Relaxed surfaces of Hg4Te3Se (Pmn21)

Miller indices refer to the conventional cell with roughly a = 9.3 Å, b = 8.0 Å, c = 7.6 Å. A slab's termination, or an adsorbate's site, needn't be the most stable one. Unless it was free, the lattice is the bulk crystal's, which may come from another functional.

A (110) slab (16 Hg, 4 Se and 12 Te atoms), relaxed in r2SCAN+rVV10:
32
Lattice="7.461 0 0 0 12.0077 0 0 0 25.0907" pbc="T T F"
Te 2.819 11.122 6.966
Te 6.512 8.48 7.432
Hg 0.242 10.939 7.901
Te 2.83 3.548 8.235
Hg 3.942 8.992 8.324
Hg 3.562 0.95 8.944
Se 6.396 0.813 9.189
Hg 0.318 3.026 9.17
Hg 0.219 7.681 9.81
Se 2.827 7.573 10.207
Hg 3.606 4.84 10.543
Te 6.475 5.132 10.483
Te 2.737 11.983 11.485
Hg 7.34 11.964 11.616
Te 6.49 9.305 11.944
Hg 3.64 9.352 12.084
Hg 7.37 4.356 13.007
Te 2.759 4.403 13.147
Hg 3.61 1.744 13.474
Te 6.468 1.725 13.606
Hg 7.337 8.868 14.547
Te 2.744 8.575 14.608
Se 6.558 6.135 14.884
Hg 3.949 6.027 15.281
Se 2.666 0.887 15.901
Hg 4.049 10.681 15.921
Hg 7.293 0.75 16.147
Hg 0.211 4.716 16.766
Te 6.561 10.16 16.856
Hg 3.972 2.769 17.19
Te 2.781 5.227 17.659
Te 6.55 2.586 18.124

A (113) slab (40 Hg, 10 Se and 30 Te atoms), relaxed in r2SCAN+rVV10 with the first 29 atoms held:
80
Lattice="12.0077 0 0 3.4005 19.3211 0 0 0 25.6681" pbc="T T F"
Te 11.995 2.805 10.881
Hg 1.771 4.979 10.944
Hg 6.071 14.329 11.122
Te 6.849 11.617 11.236
Te 7.742 1.506 11.455
Hg 9.462 3.747 11.656
Hg 13.745 12.79 11.718
Se 2.578 10.245 11.833
Te 3.396 0.086 12.019
Hg 5.099 2.325 12.055
Te 10.312 8.856 12.392
Hg 9.382 11.508 12.451
Se 14.531 18.034 12.616
Hg 0.765 0.821 12.733
Hg 5.065 10.136 12.829
Te 5.966 7.457 13.008
Te 10.259 16.646 13.175
Hg 12.043 18.821 13.238
Hg 12.943 8.849 13.416
Te 1.713 6.137 13.53
Te 6.007 15.347 13.749
Hg 7.726 17.588 13.95
Hg 8.609 7.31 14.012
Se 9.449 4.765 14.127
Te 13.668 13.927 14.313
Hg 3.364 16.167 14.349
Te 5.176 3.376 14.686
Hg 4.246 6.028 14.745
Se 9.395 12.554 14.911
Se 9.305 1.702 7.128
Te 13.497 10.799 7.222
Te 5.018 0.3 7.565
Se 9.518 9.515 7.899
Te 5.093 8.387 8.221
Te 4.172 18.243 8.178
Hg 8.847 3.807 8.293
Hg 2.63 12.787 8.482
Hg 11.436 1.244 8.599
Te 11.856 16.939 8.686
Hg 4.531 2.525 8.816
Hg 11.183 11.295 8.801
Hg 7.566 0.251 8.864
Te 13.051 6.767 8.916
Hg 7.257 9.918 9.064
Hg 2.58 9.086 9.351
Se 7.576 15.614 9.358
Hg 6.685 18.109 9.447
Hg 10.687 7.903 9.684
Te 8.56 5.832 9.948
Hg 14.21 17.402 10.026
Hg 5.804 6.784 10.288
Te 3.376 14.583 10.269
Se 4.357 4.391 10.45
Hg 9.86 16.171 10.468
Te 11.063 13.101 10.809
Te 0.778 2.256 15.169
Hg 11.781 5.127 15.345
Te 5.294 11.196 15.489
Hg 11.404 14.778 15.537
Hg 2.612 11.586 15.566
Te 8.596 0.941 15.73
Hg 3.324 1.428 15.713
Hg 7.668 3.877 15.95
Hg 9.043 10.341 15.96
Hg 7.298 13.831 15.961
Te 12.485 9.944 16.076
Hg 11.3 0.198 16.186
Se 7.745 18.559 16.488
Hg 5.642 8.721 16.578
Te 8.391 7.952 16.832
Hg 10.901 18.077 16.812
Hg 1.928 7.907 17.015
Te 3.132 17.036 17.051
Se 4.17 6.756 17.348
Hg 5.947 16.837 17.329
Te 10.068 15.71 17.641
Te 12.5 5.453 17.983
Hg 9.902 5.18 18.415
Te 6.247 14.33 18.363
Te 7.351 4.587 18.542

A (120) slab (40 Hg, 10 Se and 30 Te atoms), relaxed in r2SCAN+rVV10:
80
Lattice="7.461 0 0 0 19.7919 0 0 0 31.6207" pbc="T T F"
Se 6.543 17.063 7.099
Te 2.774 0.182 7.213
Hg 4.117 17.635 7.734
Te 6.548 5.222 7.771
Hg 0.244 19.189 7.992
Te 2.818 7.849 8.124
Te 6.579 12.883 8.525
Hg 3.969 5.405 8.74
Hg 0.224 7.439 8.99
Hg 7.095 15.532 9.235
Te 2.64 15.69 9.167
Hg 4.032 13.312 9.429
Hg 3.637 0.921 9.753
Te 6.495 1.138 9.819
Hg 0.168 3.817 9.898
Se 2.81 3.547 10.166
Hg 3.928 8.736 10.509
Se 6.56 8.954 10.79
Hg 7.388 11.67 10.87
Te 2.772 11.375 10.967
Hg 3.604 16.658 11.634
Te 6.463 16.655 11.699
Hg 7.402 19.317 11.915
Te 2.775 19.324 12.028
Te 6.52 4.662 12.402
Hg 3.677 4.687 12.461
Te 2.761 7.33 12.724
Hg 7.358 7.331 12.805
Hg 3.618 12.548 13.366
Te 6.482 12.451 13.406
Hg 0.151 14.993 13.703
Se 2.811 15.085 13.69
Se 6.554 0.482 14.31
Hg 3.909 0.646 14.415
Hg 7.403 3.004 14.504
Te 2.771 3.183 14.653
Hg 3.673 8.246 15.205
Te 6.508 8.349 15.268
Te 2.825 10.945 15.553
Hg 0.022 10.983 15.622
Hg 3.752 16.094 15.998
Te 6.556 16.132 16.068
Te 2.777 18.728 16.353
Hg 7.403 18.831 16.416
Te 6.502 4.102 16.968
Hg 3.673 4.281 17.117
Hg 0.178 6.639 17.206
Se 2.823 6.803 17.311
Se 6.542 11.992 17.93
Hg 3.881 12.083 17.917
Te 2.752 14.626 18.215
Hg 7.348 14.529 18.254
Hg 3.627 19.745 18.815
Te 6.491 19.747 18.897
Te 2.789 2.623 19.218
Hg 7.408 2.598 19.16
Te 6.506 7.753 19.592
Hg 3.672 7.76 19.706
Te 2.733 10.422 19.921
Hg 7.335 10.419 19.987
Te 6.502 15.702 20.654
Hg 3.658 15.407 20.751
Se 2.83 18.123 20.831
Hg 0.197 18.341 21.111
Se 6.54 3.738 21.454
Hg 3.898 3.468 21.723
Te 2.764 6.147 21.802
Hg 7.368 6.364 21.867
Hg 0.302 13.765 22.191
Hg 3.365 11.545 22.386
Te 6.37 11.387 22.453
Hg 3.955 19.638 22.631
Hg 0.239 1.88 22.881
Te 2.848 14.194 23.095
Te 6.549 19.228 23.497
Hg 3.975 7.888 23.629
Te 2.818 2.063 23.85
Hg 0.387 9.442 23.886
Te 6.504 7.103 24.408
Se 2.813 10.014 24.522

A (100) slab (16 Hg, 4 Se and 12 Te atoms), relaxed in r2SCAN+rVV10 with the first 16 atoms held:
32
Lattice="7.461 0 0 0 7.8532 0 0 0 30.2276" pbc="T T F"
Se 6.551 1.341 11.672
Hg 3.878 1.361 11.672
Te 2.828 6.584 11.672
Hg 0.011 6.684 11.672
Hg 7.428 2.601 13.871
Te 6.531 5.267 13.925
Te 2.8 2.586 13.96
Hg 3.698 5.252 14.014
Hg 3.742 1.17 16.214
Te 6.559 1.269 16.214
Hg 0.148 6.493 16.214
Se 2.821 6.512 16.214
Hg 3.698 5.252 18.413
Te 2.8 2.586 18.467
Te 6.531 5.267 18.502
Hg 7.428 2.601 18.556
Te 6.607 1.431 6.943
Se 2.852 6.435 7.031
Hg 4.052 0.776 7.687
Hg 0.41 6.971 7.711
Hg 3.715 5.35 9.282
Hg 7.43 2.472 9.405
Te 2.819 2.633 9.388
Te 6.551 5.218 9.429
Se 6.529 1.289 20.724
Te 2.779 6.687 20.662
Hg 3.85 1.529 20.874
Hg 7.403 6.519 20.895
Hg 0.234 2.991 22.36
Hg 3.937 4.878 22.401
Te 6.533 5.339 23.249
Te 2.807 2.512 23.256

A (113) slab (40 Hg, 10 Se and 30 Te atoms), relaxed in r2SCAN+rVV10 with the first 29 atoms held:
80
Lattice="12.0077 0 0 3.4005 19.3211 0 0 0 25.5117" pbc="T T F"
Hg 0.765 0.821 10.702
Hg 5.065 10.136 10.798
Te 5.966 7.457 10.977
Te 10.259 16.646 11.144
Hg 12.043 18.821 11.207
Hg 12.943 8.849 11.385
Te 1.713 6.137 11.499
Te 6.007 15.347 11.718
Hg 7.726 17.588 11.919
Hg 8.609 7.31 11.981
Se 9.449 4.765 12.096
Te 13.668 13.927 12.283
Hg 3.364 16.167 12.318
Te 5.176 3.376 12.655
Hg 4.246 6.028 12.714
Se 9.395 12.554 12.88
Hg 11.037 14.662 12.996
Hg 11.937 4.656 13.092
Te 0.83 1.977 13.271
Te 5.123 11.166 13.438
Hg 6.907 13.341 13.501
Hg 7.807 3.369 13.679
Te 8.585 0.657 13.794
Te 12.878 9.867 14.012
Hg 2.59 12.108 14.213
Hg 3.473 1.83 14.275
Se 7.714 18.606 14.39
Te 8.532 8.447 14.577
Hg 10.235 10.687 14.612
Te 13.002 6.621 6.959
Se 7.578 15.425 7.415
Te 8.625 5.296 7.504
Te 3.449 14.034 7.727
Se 4.372 4.095 8.176
Hg 10.576 7.025 8.301
Hg 1.982 8.633 8.287
Te 11.011 12.705 8.37
Hg 7.138 17.566 8.529
Te 12.076 2.622 8.694
Hg 6.271 5.764 8.796
Hg 9.71 15.044 8.929
Hg 2.937 16.286 8.913
Te 6.816 11.349 8.989
Hg 1.949 4.628 9.069
Te 7.928 1.281 9.194
Hg 5.954 13.957 9.209
Hg 9.596 3.55 9.6
Hg 13.451 13.093 9.575
Hg 5.618 2.561 9.91
Se 2.542 10.444 9.901
Te 3.52 0.314 10.133
Hg 9.232 11.645 10.33
Te 10.309 8.875 10.374
Se 14.551 18.043 10.612
Te 3.443 17.274 14.949
Hg 11.081 0.7 15.094
Se 4.348 6.827 15.222
Hg 5.856 9.09 15.299
Hg 6.147 16.701 15.332
Te 10.828 16.016 15.513
Hg 10.044 19.136 15.661
Te 11.942 5.843 15.752
Hg 9.099 6.101 15.816
Hg 1.945 7.891 15.765
Hg 13.509 15.47 15.818
Hg 5.052 4.539 16.331
Te 6.976 14.244 16.281
Te 7.771 3.904 16.538
Hg 9.839 13.735 16.577
Se 2.54 13.177 16.685
Hg 0.927 3.544 16.777
Hg 5.099 12.311 17.017
Te 3.415 2.472 17.092
Te 10.223 11.234 17.47
Hg 12.98 11.201 17.483
Se 11.572 1.314 17.608
Hg 9.126 1.049 17.997
Te 5.181 9.717 18.057
Te 6.625 0.317 18.313
Te 2.529 9.015 18.362

A (112) slab (32 Hg, 8 Se and 24 Te atoms), relaxed in r2SCAN+rVV10 with the first 24 atoms held:
64
Lattice="12.0077 0 0 -1.7355 14.0299 0 0 0 26.3957" pbc="T T F"
Hg 1.771 4.566 11.086
Se 2.578 9.906 11.102
Te -0.013 2.41 11.38
Hg 9.382 11.253 11.505
Te 10.312 8.627 11.881
Hg 9.462 3.466 11.99
Hg 5.065 9.961 12.103
Te 7.742 1.223 12.158
Hg 5.099 2.129 12.616
Te 5.966 7.348 12.717
Hg 0.935 8.787 12.892
Te 1.66 13.944 12.947
Te 1.713 6.131 13.449
Hg 0.765 0.755 13.531
Hg 8.609 7.366 13.732
Se 9.395 12.687 13.761
Hg 6.907 13.565 14.245
Se 9.449 4.875 14.261
Te 5.123 11.409 14.539
Hg 4.246 6.222 14.664
Te 5.176 3.596 15.04
Hg 2.59 12.465 15.149
Hg -0.071 4.93 15.262
Te 0.871 10.222 15.318
Te 1.649 2.516 6.955
Se 9.401 8.543 7.394
Se 9.457 0.808 7.737
Hg 3.664 1.188 7.973
Te 5.101 7.21 8.059
Hg 10.413 10.591 8.303
Te 3.64 13.196 8.397
Hg 8.939 3.063 8.593
Hg 7.077 8.992 8.619
Hg -0.042 1.277 8.692
Te 0.966 5.985 8.745
Hg 2.767 7.97 9.361
Hg 10.624 7.153 9.468
Te -0.812 12.659 9.725
Hg 6.027 14.024 9.658
Te 8.438 5.228 9.991
Te 6.842 11.212 10.291
Se 4.179 3.445 10.505
Hg 5.438 5.715 10.459
Hg 2.065 12.562 10.567
Te 1.034 2.344 15.812
Hg 10.192 11.049 15.794
Te 8.194 9.095 15.937
Hg 7.603 4.375 16.156
Te 8.469 1.271 16.523
Hg 1.759 8.004 16.836
Hg 11.144 0.751 16.99
Se 4.297 7.493 17.004
Hg 5.323 9.913 16.962
Hg 3.719 2.494 17.244
Hg 9.724 7.373 17.301
Se 2.842 13.943 17.392
Te 0.029 6.142 17.881
Hg 0.565 13.191 17.973
Hg 6.044 13.239 18.077
Te 10.078 12.439 18.352
Te 8.048 5.266 18.689
Hg 5.396 5.092 18.947
Te 3.003 4.059 19.339
Te 5.763 11.019 19.406

A (112) slab (32 Hg, 8 Se and 24 Te atoms), relaxed in r2SCAN+rVV10 with the first 23 atoms held:
64
Lattice="12.0077 0 0 -1.7355 14.0299 0 0 0 26.7219" pbc="T T F"
Hg 1.737 12.397 11.129
Se 4.259 3.688 11.158
Hg 1.771 4.566 11.642
Se 2.578 9.906 11.658
Te -0.013 2.41 11.936
Hg 9.382 11.253 12.061
Te 10.312 8.627 12.437
Hg 9.462 3.466 12.546
Te 7.742 1.223 12.714
Hg 5.065 9.961 12.659
Hg 5.099 2.129 13.172
Te 5.966 7.348 13.273
Hg 0.935 8.787 13.449
Te 1.66 13.944 13.503
Te 1.713 6.131 14.005
Hg 0.765 0.755 14.087
Hg 8.609 7.366 14.288
Se 9.395 12.687 14.317
Se 9.449 4.875 14.817
Hg 6.907 13.565 14.801
Te 5.123 11.409 15.095
Hg 4.246 6.222 15.221
Te 5.176 3.596 15.597
Te 1.764 10.49 7.009
Te 1.641 1.85 7.535
Se 9.289 8.371 7.843
Hg -0.65 9.808 7.794
Hg 1.145 4.293 8.34
Se 9.512 0.682 8.381
Te 5.11 7.467 8.452
Hg 2.954 9.157 9.052
Hg 7.189 9.236 9.135
Te 3.385 13.461 9.063
Hg 8.998 2.951 9.157
Hg 3.802 1.81 9.344
Hg -0.069 0.681 9.62
Te 1.041 6.564 9.671
Hg 10.306 7.166 10.003
Te -0.881 12.137 10.06
Hg 5.832 14.019 10.173
Te 8.373 5.125 10.5
Hg 5.42 6.158 10.815
Te 6.811 11.275 10.909
Te 0.911 10.451 15.701
Hg 0.083 4.709 15.809
Hg 2.857 12.802 15.793
Hg 10.388 11.61 16.548
Te 0.418 2.067 16.598
Te 8.609 9.032 16.58
Hg 3.142 2.18 16.709
Hg 8.182 3.577 16.703
Te 7.895 0.878 17.207
Hg 0.85 8.293 17.228
Se 4.092 7.892 17.343
Hg 6.014 9.925 17.393
Se 1.847 13.798 17.988
Hg 9.522 6.919 18.066
Hg 5.803 6.413 18.315
Te 0.124 6.073 18.448
Hg 8.071 13.472 18.49
Hg 4.002 12.871 18.848
Te 10.431 12.452 19.103
Te 7.814 4.986 19.204
Te 6.005 11.409 19.731

A (112) slab (48 Hg, 12 Se and 36 Te atoms), relaxed in r2SCAN+rVV10 with the first 23 atoms held:
96
Lattice="12.0077 0 0 -1.7355 14.0299 0 0 0 33.0404" pbc="T T F"
Hg 8.609 7.366 14.288
Se 9.395 12.687 14.317
Se 9.449 4.875 14.817
Hg 6.907 13.565 14.801
Te 5.123 11.409 15.095
Hg 4.246 6.222 15.221
Te 5.176 3.596 15.597
Hg 2.59 12.465 15.706
Hg -0.071 4.93 15.818
Te 0.871 10.222 15.874
Hg 10.235 11.128 16.331
Te 0.83 2.317 16.433
Hg 7.807 3.756 16.608
Te 8.532 8.913 16.663
Te 8.585 1.1 17.164
Hg 5.901 9.754 17.246
Hg 3.473 2.335 17.448
Se 4.259 7.656 17.476
Hg 1.771 8.533 17.96
Se 2.578 13.874 17.977
Te -0.013 6.378 18.255
Hg 11.118 1.191 18.38
Te 10.312 12.595 18.756
Te 1.701 10.52 6.996
Te 1.701 1.943 7.508
Hg -0.67 9.639 7.701
Se 9.265 8.243 7.848
Se 9.538 0.731 8.327
Hg 1.207 4.347 8.426
Te 5.236 7.34 8.452
Hg 3.013 8.924 8.723
Te 3.443 13.559 8.946
Hg 8.992 2.96 9.2
Hg 7.227 9.231 9.171
Hg 3.849 1.885 9.35
Hg -0.022 0.729 9.522
Te 1.066 6.587 9.794
Te -0.873 12.155 9.888
Hg 10.313 7.108 10.052
Hg 5.924 13.894 10.097
Te 8.375 5.096 10.6
Hg 5.412 6.088 10.88
Te 6.855 11.246 10.948
Hg 1.771 12.375 10.882
Se 4.198 3.688 11.228
Se 2.576 9.852 11.453
Te -0.011 2.38 11.9
Hg 1.724 4.593 11.899
Hg 9.528 11.421 11.991
Te 10.262 8.671 12.436
Hg 9.462 3.368 12.645
Hg 4.918 10.029 12.631
Te 7.723 1.149 12.659
Hg 5.089 2.04 13.232
Te 5.926 7.401 13.28
Hg 0.918 8.972 13.323
Te 1.665 13.845 13.402
Hg 0.824 0.729 14.086
Te 1.675 6.277 14.104
Hg 9.471 7.467 18.911
Te 7.746 5.23 19.027
Hg 5.045 13.91 18.959
Hg 5.119 6.199 19.562
Te 6.007 11.324 19.572
Hg 0.915 12.708 19.734
Te 3.388 3.96 19.779
Te 1.699 10.062 20.346
Hg 0.782 4.904 20.516
Se 11.168 2.695 20.604
Hg 8.582 11.482 20.724
Hg 8.754 3.675 21.172
Se 9.575 8.943 21.156
Te 7.023 1.371 21.346
Hg 4.256 10.208 21.482
Hg 4.708 2.73 21.942
Te 2.716 0.409 21.953
Te 5.365 7.641 22.008
Hg 0.134 8.692 22.254
Hg 0.23 1.668 22.8
Te 0.566 6.071 23.048
Hg 3.309 6.204 23.041
Hg 8.428 7.556 23.035
Te 8.722 13.07 23.017
Hg 0.881 12.332 23.539
Te 8.055 4.885 23.606
Hg 6.03 13.844 23.631
Se 4.156 11.836 23.673
Se 3.683 3.722 24.17
Hg 9.591 10.911 24.468
Hg 5.888 10.357 24.618
Te 0.223 10.129 24.827
Hg 9.839 3.229 24.924
Hg 5.826 2.833 25.056
Te 0.347 2.492 25.354
Te 7.903 8.957 25.55
Te 7.791 1.344 25.99

A (102) slab (24 Hg, 6 Se and 18 Te atoms), relaxed in r2SCAN+rVV10 with the first 16 atoms held:
48
Lattice="7.8532 0 0 0 19.6396 0 0 0 23.7821" pbc="T T F"
Hg 1.17 5.614 10.596
Te 2.586 8.056 10.581
Te 5.267 17.909 10.594
Hg 6.493 15.382 10.722
Hg 5.252 7.666 11.39
Hg 2.601 17.617 11.445
Se 1.341 0.346 11.469
Te 6.584 10.163 11.476
Te 5.267 2.438 12.306
Te 2.586 12.29 12.32
Hg 6.684 19.635 12.321
Hg 1.361 9.764 12.448
Hg 2.601 2.047 13.116
Te 1.269 4.544 13.201
Hg 5.252 11.999 13.17
Se 6.512 14.367 13.194
Te 2.487 0 6.893
Te 5.366 9.748 6.908
Te 6.565 1.962 7.804
Se 1.373 11.684 7.864
Hg 1.676 17.496 8.15
Hg 6.09 7.604 8.203
Hg 3.012 9.764 8.386
Hg 4.839 19.559 8.36
Te 2.457 4.085 8.631
Te 5.394 13.845 8.645
Hg 6.824 11.461 8.953
Hg 1.18 1.631 9.088
Hg 4.898 3.306 9.606
Hg 2.963 12.959 9.556
Se 6.441 5.788 9.841
Te 1.365 15.554 9.896
Te 5.334 6.437 13.995
Te 2.601 16.242 13.99
Hg 2.616 6.793 14.298
Hg 1.049 13.658 14.314
Hg 5.385 16.494 14.259
Hg 6.712 3.689 14.404
Hg 6.427 8.716 15.009
Se 1.305 8.878 14.993
Hg 1.484 18.447 15.057
Te 6.512 18.805 15.06
Te 2.075 1.35 15.877
Te 5.546 11.121 15.906
Hg 2.857 11.159 16.114
Hg 4.623 1.849 16.351
Se 6.691 3.063 16.854
Te 0.906 12.824 16.863

A (012) slab (32 Hg, 8 Se and 24 Te atoms), relaxed in r2SCAN+rVV10 with the first 24 atoms held:
64
Lattice="9.0836 0 0 0 17.3884 0 0 0 27.0843" pbc="T T F"
Te 2.289 16.254 11.261
Te 6.795 16.254 11.261
Hg 4.542 0.549 11.503
Hg 0 0.435 11.709
Hg 2.2 7.932 12.077
Hg 6.884 7.932 12.077
Te 2.253 5.138 12.411
Te 6.83 5.138 12.411
Te 0 12.654 13.001
Se 4.542 12.717 12.963
Hg 2.342 14.23 13.215
Hg 6.741 14.23 13.215
Hg 0 4.263 13.869
Hg 4.542 4.494 13.911
Se 0 1.599 14.115
Te 4.542 1.668 14.09
Te 2.289 9.16 14.63
Te 6.795 9.16 14.63
Hg 4.542 10.844 14.873
Hg 0 10.73 15.078
Hg 2.2 0.838 15.447
Hg 6.884 0.838 15.447
Te 2.253 15.433 15.78
Te 6.83 15.433 15.78
Te 4.542 15.723 7.107
Se 0 15.595 7.235
Te 2.24 6.063 7.58
Te 6.844 6.063 7.58
Hg 0 0.43 8.232
Hg 4.542 0.686 8.228
Hg 4.542 7.186 8.694
Hg 2.239 14.837 8.658
Hg 6.845 14.837 8.658
Hg 0 7.213 8.831
Te 2.289 12.071 8.799
Te 6.794 12.071 8.799
Se 4.542 2.654 9.748
Hg 2.331 4.339 9.712
Hg 6.753 4.339 9.712
Te 0 2.568 9.776
Hg 0 11.786 10.322
Hg 4.542 11.946 10.405
Se 0 8.833 10.834
Te 4.542 8.89 10.828
Te 0 5.835 16.192
Se 4.542 5.826 16.211
Hg 2.37 7.461 16.899
Hg 6.714 7.461 16.899
Hg 0 14.607 17.289
Hg 4.542 14.808 17.301
Hg 4.542 3.631 17.484
Se 0 11.9 17.502
Te 4.542 11.971 17.487
Hg 0 3.534 17.584
Te 2.303 2.064 18.102
Te 6.78 2.064 18.102
Hg 2.195 10.62 18.392
Hg 6.889 10.62 18.392
Hg 2.3 16.944 19.367
Hg 6.783 16.944 19.367
Te 2.287 8.185 19.491
Te 6.797 8.185 19.491
Se 4.542 15.721 19.817
Te 0 15.569 19.961

A (011) slab (16 Hg, 4 Se and 12 Te atoms), relaxed in r2SCAN+rVV10 with the first 14 atoms held:
32
Lattice="9.0836 0 0 0 10.8323 0 0 0 25.0455" pbc="T T F"
Te 2.253 6.373 10.881
Te 6.83 6.373 10.881
Hg 4.542 1.729 11.446
Te 2.289 0.054 11.739
Te 6.795 0.054 11.739
Hg 0 1.685 11.676
Hg 0 5.995 12.539
Hg 4.542 6.227 12.506
Se 0 3.54 13.601
Te 4.542 3.598 13.556
Hg 2.342 9.571 14.226
Hg 6.741 9.571 14.226
Te 0 8.007 14.513
Se 4.542 8.054 14.457
Te 4.542 8.876 7.743
Se 0 8.955 8.222
Hg 0 0.564 8.388
Se 4.542 2.431 8.809
Te 0 3.104 9.083
Hg 2.473 9.194 9.413
Hg 6.611 9.194 9.413
Hg 2.774 4.074 9.611
Hg 6.309 4.074 9.611
Hg 2.192 3.168 15.153
Hg 6.892 3.168 15.153
Hg 4.542 6.212 16.321
Te 1.919 0.581 16.366
Te 7.164 0.581 16.366
Hg 4.542 0.637 16.508
Hg 0 6.069 16.494
Te 2.333 4.947 17.379
Te 6.751 4.947 17.379
